Relaxed surfaces of Sr2GeHfO6 (I4/m)

Miller indices refer to the conventional cell with roughly a = 5.6 Å, c = 7.9 Å. A slab's termination, or an adsorbate's site, needn't be the most stable one. Unless it was free, the lattice is the bulk crystal's, which may come from another functional.

A (001) slab (3 Ge, 3 Hf, 18 O and 6 Sr atoms), relaxed in r2SCAN with the first 10 atoms held:
30
Lattice="5.5723 0 0 0 5.5723 0 0 0 25.3793" pbc="T T F"
Sr 2.786 0 11.74
Sr 0 2.786 11.74
O 2.786 2.786 11.66
O 0 0 11.82
Ge 0 0 13.72
O 4.109 1.207 13.72
O 1.207 1.463 13.72
Hf 2.786 2.786 13.72
O 4.365 4.109 13.72
O 1.463 4.365 13.72
O 0 0 7.692
O 2.786 2.786 7.829
Sr 2.786 0 7.93
Sr 0 2.786 7.93
Hf 0 0 9.735
Ge 2.786 2.786 9.711
O 1.575 1.322 9.758
O 4.25 1.575 9.758
O 1.322 3.997 9.758
O 3.997 4.25 9.758
O 0 0 15.691
O 2.786 2.786 15.743
Sr 2.786 0 15.81
Sr 0 2.786 15.81
Ge 2.786 2.786 17.55
Hf 0 0 17.663
O 1.469 1.452 17.68
O 4.12 1.469 17.68
O 1.452 4.103 17.68
O 4.103 4.12 17.68

A (103) slab (5 Ge, 5 Hf, 30 O and 10 Sr atoms), relaxed in r2SCAN with the first 16 atoms held:
50
Lattice="5.5723 0 0 -2.7861 9.2489 0 0 0 27.3704" pbc="T T F"
Hf 2.786 5.908 11.947
Sr 0 0.025 12.544
O 1.207 4.713 12.514
O 0 9.24 12.471
O 4.109 4.481 12.623
Ge 0 3.39 13.14
O 1.463 2.3 13.657
Sr 0 6.756 13.736
O 4.365 2.068 13.767
O 2.786 6.79 13.809
Hf 2.786 0.873 14.333
O 0 4.204 14.857
Sr 2.786 4.238 14.929
O -1.579 8.926 14.899
O 1.323 8.694 15.009
Ge 2.786 7.604 15.526
O 2.664 5.368 7.466
O 5.425 0.463 7.829
Sr 2.82 0.524 7.896
Ge 2.865 4.073 8.529
O 1.741 2.717 8.769
O 4.415 3.259 8.766
Sr 2.764 7.462 8.852
O 0.017 7.623 9.028
Hf 0.007 1.625 9.417
O 2.718 4.924 10.131
O 3.952 0.606 10.168
Sr 0.022 5.109 10.209
O 1.319 0.287 10.256
Ge -0.001 8.411 10.712
O 1.489 7.338 11.25
Sr 2.771 2.481 11.407
O 0.038 2.618 11.374
O -1.199 7.068 11.37
Sr 0.008 1.836 16.032
O -1.322 6.548 16.038
O 2.809 1.787 16.147
O 1.593 6.313 16.176
Hf -0.011 5.126 16.912
Sr 0.013 8.392 17.252
O 2.795 8.525 17.301
O 3.889 3.984 17.401
O 1.339 3.643 17.475
Ge 2.787 2.549 17.779
O 4.219 1.613 18.441
O 0.04 6.267 18.471
O 1.75 1.254 18.597
Sr 2.718 6.176 18.658
Hf 0.048 0.35 18.983
O 2.701 8.091 20.074

A (110) slab (3 Ge, 3 Hf, 18 O and 6 Sr atoms), relaxed in r2SCAN with the first 10 atoms held:
30
Lattice="5.5861 0 0 -0.0276 5.586 0 0 0 25.5138" pbc="T T F"
O 4.227 4.248 11.64
Ge 0 0 11.822
O 4.239 1.34 11.822
Hf 2.779 2.793 11.822
O 1.319 4.246 11.822
O 1.332 1.338 12.003
O 5.431 5.457 13.71
Sr 2.793 0 13.792
Sr -0.014 2.793 13.792
O 2.907 2.922 13.874
O 1.464 1.472 7.737
Hf 0.029 0.029 7.893
O 4.122 1.467 7.893
O 1.446 4.129 7.893
Ge 2.77 2.783 8.005
O 4.104 4.124 7.976
Sr 5.567 2.811 9.744
Sr 2.784 5.58 9.744
O 2.664 2.678 9.805
O 0.109 0.11 9.86
O 1.449 1.456 15.603
O 4.134 1.456 15.762
Ge 2.788 2.802 15.811
O 1.436 4.141 15.762
Hf 5.554 5.581 15.788
O 4.117 4.138 15.936
Sr 2.749 0.064 17.57
Sr 0.051 2.749 17.57
O 2.667 2.68 17.68
O 0.136 0.137 17.819

A (211) slab (10 Ge, 10 Hf, 60 O and 20 Sr atoms), relaxed in r2SCAN with the first 38 atoms held:
100
Lattice="9.6594 0 0 3.1826 10.7092 0 0 0 27.2854" pbc="T T F"
O 2.386 0.785 11.836
O 3.977 6.14 11.836
Sr 8.044 3.394 11.86
Sr 9.636 8.748 11.86
O 7.363 0.816 11.989
O 3.074 3.375 11.999
O 8.954 6.171 11.989
O 4.665 8.73 11.999
Hf 4.822 4.366 12.454
Hf 6.413 9.72 12.454
O 4.978 0.002 12.909
O 10.348 2.561 12.92
O 6.57 5.356 12.909
O 11.94 7.916 12.92
Sr 1.599 5.338 13.048
Sr 3.191 10.692 13.048
O 5.666 2.592 13.072
O 7.257 7.946 13.072
Ge 6.445 0.955 13.643
Ge 8.036 6.31 13.643
Sr 3.222 1.927 14.237
O 8.815 4.674 14.213
Sr 4.814 7.282 14.237
O 10.406 10.028 14.213
O 7.911 1.909 14.376
O 4.133 4.704 14.366
O 9.503 7.264 14.376
O 5.724 10.059 14.366
Hf 9.659 2.899 14.831
Hf 11.251 8.254 14.831
O 5.527 1.095 15.297
O 1.748 3.89 15.286
O 7.118 6.449 15.297
O 3.339 9.244 15.286
O 0.844 1.125 15.45
Sr 6.437 3.871 15.426
O 2.436 6.48 15.45
Sr 8.028 9.226 15.426
O 3.727 7.637 6.797
Hf 5.118 6.996 7.847
O 5.465 4.923 7.992
O 6.636 8.132 8.222
Sr 11.572 8.346 8.208
O 9.161 0.14 8.313
O 10.598 5.188 8.324
O 4.065 0.012 8.443
Sr 9.852 2.829 8.419
Ge 7.988 9.236 8.994
O 7.24 2.415 9.073
Ge 6.496 4.002 9.091
O 9.03 7.727 9.216
Sr 4.96 10.418 9.319
O 4.206 7.401 9.549
O 2.358 2.302 9.586
Sr 3.044 4.725 9.573
O 7.802 5.029 9.638
O 9.556 10.175 9.582
Hf 8.104 0.428 9.949
Hf 9.71 5.9 9.906
Sr 4.719 1.352 10.485
O 5.411 3.906 10.488
O 11.437 6.837 10.513
O 9.677 1.573 10.617
O 7.198 9.233 10.646
O 12.139 9.384 10.65
O 10.405 4.12 10.802
Sr 6.492 6.881 10.865
Ge 1.566 2.444 11.266
Ge 3.206 7.773 11.275
Ge 3.207 4.847 16.01
Ge 4.847 10.176 16.019
Sr 9.58 5.739 16.42
O 5.668 8.499 16.484
O 3.933 3.236 16.635
O 8.875 3.387 16.639
O 3.213 0.338 16.669
Sr 8.171 0.558 16.8
O 4.636 5.783 16.773
O 10.662 8.714 16.798
Hf 4.786 1.482 17.337
Hf 6.363 6.719 17.379
O 8.271 7.591 17.648
O 6.516 2.445 17.704
O 2.207 5.219 17.736
Sr 3.369 7.895 17.712
O 4.055 10.318 17.699
Sr 1.453 2.202 17.966
O 7.043 4.893 18.07
Ge 9.576 8.617 18.195
O 8.833 10.205 18.213
Ge 8.085 3.384 18.292
O 8.825 1.899 18.843
Sr 6.22 9.791 18.867
O 3.729 1.771 18.973
O 5.474 7.432 18.961
Sr 4.5 4.274 19.078
O 9.436 4.488 19.063
O 10.608 7.697 19.293
Hf 10.955 5.624 19.439
O 2.687 4.983 20.488

A (101) slab (6 Ge, 6 Hf, 36 O and 12 Sr atoms), relaxed in r2SCAN with the first 28 atoms held:
60
Lattice="5.5723 0 0 0 9.6833 0 0 0 29.1177" pbc="T T F"
O 1.207 4.112 12.2
O 3.993 8.954 12.2
O 0 1.717 12.303
Sr 2.786 1.651 12.257
Sr 0 6.493 12.257
O 2.786 6.558 12.303
O 4.109 3.965 12.409
O 1.323 8.806 12.409
Ge 0 3.27 13.397
Ge 2.786 8.112 13.397
O 1.463 2.576 14.384
O 4.25 7.417 14.384
Sr 0 0.048 14.536
O 0 4.824 14.49
Sr 2.786 4.889 14.536
O 2.786 9.666 14.49
O 4.365 2.428 14.593
O 1.579 7.27 14.593
Hf 2.786 1.667 15.675
Hf 0 6.509 15.675
O 1.207 0.906 16.757
Sr 0 3.286 16.814
O 3.993 5.747 16.757
Sr 2.786 8.128 16.814
O 2.786 3.352 16.861
O 0 8.193 16.861
O 4.109 0.758 16.967
O 1.323 5.6 16.967
O 2.748 2.237 7.444
Sr 2.685 4.77 7.602
O 0.196 4.846 7.92
O 3.963 6.907 8.031
Ge 5.37 6.289 8.91
Ge 2.823 1.691 9.029
O 4.259 0.976 9.788
O 1.598 5.89 9.787
Sr 2.82 8.049 9.83
O 1.586 0.759 9.919
O 2.721 3.219 9.967
Sr 0.027 3.278 9.973
O 0.016 7.942 9.95
O 4.494 5.479 10.264
Hf 0.002 9.641 11.062
Hf 2.761 4.918 11.155
Ge 2.753 4.874 17.947
Ge 0.003 0.092 18.012
O 4.298 4.26 18.812
O 0.049 1.665 19.029
Sr 2.667 1.791 19
O 1.5 9.081 18.989
O 1.581 4.067 19.126
Sr 0.045 6.378 19.077
O 2.79 6.471 19.081
O 4.463 8.86 19.224
Hf 2.852 8.147 20.094
Hf 5.245 3.323 20.259
O 3.599 2.751 21.064
O 0.103 4.942 21.259
Sr 2.557 5.012 21.531
O 2.698 7.384 21.788

A (001) slab (5 Ge, 5 Hf, 30 O and 10 Sr atoms), relaxed in r2SCAN with the first 20 atoms held:
50
Lattice="5.5723 0 0 0 5.5723 0 0 0 33.2987" pbc="T T F"
Ge 0 0 13.72
O 4.109 1.207 13.72
O 1.207 1.463 13.72
Hf 2.786 2.786 13.72
O 4.365 4.109 13.72
O 1.463 4.365 13.72
O 0 0 15.619
Sr 2.786 0 15.699
Sr 0 2.786 15.699
O 2.786 2.786 15.78
Hf 0 0 17.679
O 1.579 1.323 17.679
O 4.25 1.579 17.679
Ge 2.786 2.786 17.679
O 1.323 3.993 17.679
O 3.993 4.25 17.679
O 2.786 2.786 19.579
O 0 0 19.739
Sr 2.786 0 19.659
Sr 0 2.786 19.659
O 0 0 7.698
O 2.786 2.786 7.833
Sr 2.786 0 7.936
Sr 0 2.786 7.936
Hf 0 0 9.739
Ge 2.786 2.786 9.712
O 1.585 1.311 9.764
O 4.261 1.585 9.764
O 1.311 3.987 9.764
O 3.987 4.261 9.764
O 2.786 2.786 11.649
O 0 0 11.831
Sr 2.786 0 11.766
Sr 0 2.786 11.766
Ge 0 0 21.635
Hf 2.786 2.786 21.628
O 4.114 1.2 21.654
O 1.2 1.458 21.654
O 4.372 4.114 21.654
O 1.458 4.372 21.654
O 0 0 23.614
Sr 2.786 0 23.733
Sr 0 2.786 23.733
O 2.786 2.786 23.654
Ge 2.786 2.786 25.464
Hf 0 0 25.581
O 1.47 1.453 25.596
O 4.12 1.47 25.596
O 1.453 4.102 25.596
O 4.102 4.12 25.596

A (110) slab (5 Ge, 5 Hf, 30 O and 10 Sr atoms), relaxed in r2SCAN with the first 20 atoms held:
50
Lattice="5.5861 0 0 -0.0276 5.586 0 0 0 33.3942" pbc="T T F"
O 5.431 5.457 13.71
Sr 2.793 0 13.792
Sr -0.014 2.793 13.792
O 2.907 2.922 13.874
O 1.447 1.455 15.58
Hf 0 0 15.762
O 4.126 1.453 15.762
Ge 2.779 2.793 15.762
O 1.433 4.133 15.762
O 4.111 4.131 15.943
Sr 2.793 0 17.732
O 2.651 2.664 17.65
Sr -0.014 2.793 17.732
O 0.128 0.129 17.814
O 4.227 4.248 19.521
Ge 0 0 19.702
O 4.239 1.34 19.702
Hf 2.779 2.793 19.702
O 1.319 4.246 19.702
O 1.332 1.338 19.883
O 1.469 1.476 7.75
Hf 0.031 0.032 7.892
O 4.126 1.473 7.894
O 1.452 4.133 7.894
Ge 2.775 2.789 8.009
O 4.107 4.127 7.971
Sr 2.81 0 9.738
Sr -0.014 2.81 9.738
O 2.675 2.689 9.813
O 0.104 0.105 9.855
O 4.233 4.254 11.633
O 4.247 1.336 11.811
Hf 2.783 2.797 11.832
O 1.315 4.254 11.811
Ge 5.555 5.583 11.826
O 1.326 1.333 11.976
Sr 5.571 2.792 21.645
O 5.432 5.459 21.578
Sr 2.765 5.585 21.645
O 2.9 2.914 21.764
O 1.444 1.452 23.478
O 4.13 1.451 23.636
O 1.431 4.137 23.636
Ge 2.783 2.797 23.689
Hf 5.55 5.578 23.664
O 4.114 4.134 23.808
Sr 2.744 0.06 25.441
Sr 0.046 2.744 25.441
O 2.663 2.677 25.556
O 0.133 0.133 25.692
